Relaxed crystal structures

La4MgTi3O12 (P-1), relaxed in r2SCAN+U:
{"group": "P-1", "cell": {"a": 5.6, "b": 5.631, "c": 7.894, "alpha": 89.15, "beta": 90, "gamma": 89.62}, "sites": [["La", "2i", 0.0107, 0.4543, 0.2476], ["La", "2i", 0.496, 0.9628, 0.2489], ["Mg", "1a", 0, 0, 0], ["Ti", "1b", 0, 0, 0.5], ["Ti", "1e", 0.5, 0.5, 0], ["Ti", "1h", 0.5, 0.5, 0.5], ["O", "2i", 0.0812, 0.9836, 0.7463], ["O", "2i", 0.2243, 0.7058, 0.0419], ["O", "2i", 0.2115, 0.6989, 0.4575], ["O", "2i", 0.2952, 0.204, 0.4574], ["O", "2i", 0.2929, 0.2215, 0.0432], ["O", "2i", 0.4191, 0.4868, 0.7569]]}

Mg3Ti3O8 (C2/m), relaxed in r2SCAN+U:
{"group": "C2/m", "cell": {"a": 10.356, "b": 6.015, "c": 5.981, "beta": 124.63}, "sites": [["Mg", "2a", 0, 0, 0], ["Mg", "4i", 0.3762, 0, 0.1325], ["Ti", "2c", 0, 0, 0.5], ["Ti", "4f", 0.25, 0.25, 0.5], ["O", "4i", 0.2363, 0, 0.7272], ["O", "4i", 0.2431, 0, 0.2744], ["O", "8j", 0.0065, 0.2273, 0.2665]]}

Mg3Ti3O8 (C2/m), relaxed in r2SCAN+U:
{"group": "C2/m", "cell": {"a": 8.609, "b": 8.194, "c": 6.021, "beta": 135.56}, "sites": [["Ti", "2a", 0, 0, 0], ["Ti", "4e", 0.25, 0.25, 0], ["Mg", "2c", 0, 0, 0.5], ["Mg", "4f", 0.25, 0.25, 0.5], ["O", "4i", 0.229, 0, 0.9926], ["O", "4g", 0, 0.2417, 0], ["O", "4i", 0.209, 0, 0.4486], ["O", "4h", 0, 0.244, 0.5]]}

Mg3Ti3O8 (C2/c), relaxed in r2SCAN+U:
{"group": "C2/c", "cell": {"a": 10.427, "b": 6.034, "c": 11.975, "beta": 125.57}, "sites": [["Mg", "4c", 0.25, 0.25, 0], ["Mg", "8f", 0.3717, -0.0036, 0.8097], ["Ti", "4e", 0, 0.9966, 0.25], ["Ti", "4a", 0, 0, 0], ["Ti", "4d", 0.25, 0.25, 0.5], ["O", "8f", 0.0044, 0.2312, 0.3729], ["O", "8f", 0.0066, 0.7722, 0.3731], ["O", "8f", 0.2336, 0.999, 0.3731], ["O", "8f", 0.2344, 0.0092, 0.6059]]}

Mg3Ti4O8 (Immm), relaxed in r2SCAN+U:
{"group": "Immm", "cell": {"a": 5.979, "b": 6.075, "c": 8.465}, "sites": [["Mg", "2a", 0, 0, 0], ["Mg", "2b", 0, 0.5, 0.5], ["Mg", "2c", 0.5, 0.5, 0], ["Ti", "8k", 0.25, 0.25, 0.25], ["O", "4i", 0, 0, 0.2506], ["O", "4j", 0.5, 0, 0.2424], ["O", "8n", 0.262, 0.2368, 0]]}

Mg11Ti4O16 (C2), relaxed in r2SCAN+U:
{"group": "C2", "cell": {"a": 8.487, "b": 8.487, "c": 9.463, "beta": 116.43}, "sites": [["Ti", "4c", 0.1167, 0.24, 0.2417], ["Ti", "4c", 0.883, 0.0073, 0.2412], ["Mg", "2a", 0, 0.5041, 0], ["Mg", "4c", 0.2571, 0.2553, 0.0017], ["Mg", "4c", 0.1209, 0.7559, 0.2406], ["Mg", "4c", 0.3672, 0.0026, 0.2416], ["Mg", "4c", 0.2566, 0.0005, 0.5065], ["Mg", "2b", 0, 0.255, 0.5], ["Mg", "2b", 0, 0.7505, 0.5], ["O", "2a", 0, 0.2646, 0], ["O", "2a", 0, 0.7391, 0], ["O", "4c", 0.2629, 0.0036, 0.0007], ["O", "4c", 0.1347, 0.0006, 0.2664], ["O", "4c", 0.1321, 0.4962, 0.2535], ["O", "4c", 0.3805, 0.2478, 0.25], ["O", "4c", 0.8673, 0.2597, 0.2484], ["O", "2b", 0, 0.0035, 0.5], ["O", "2b", 0, 0.502, 0.5], ["O", "4c", 0.2495, 0.2509, 0.5005]]}
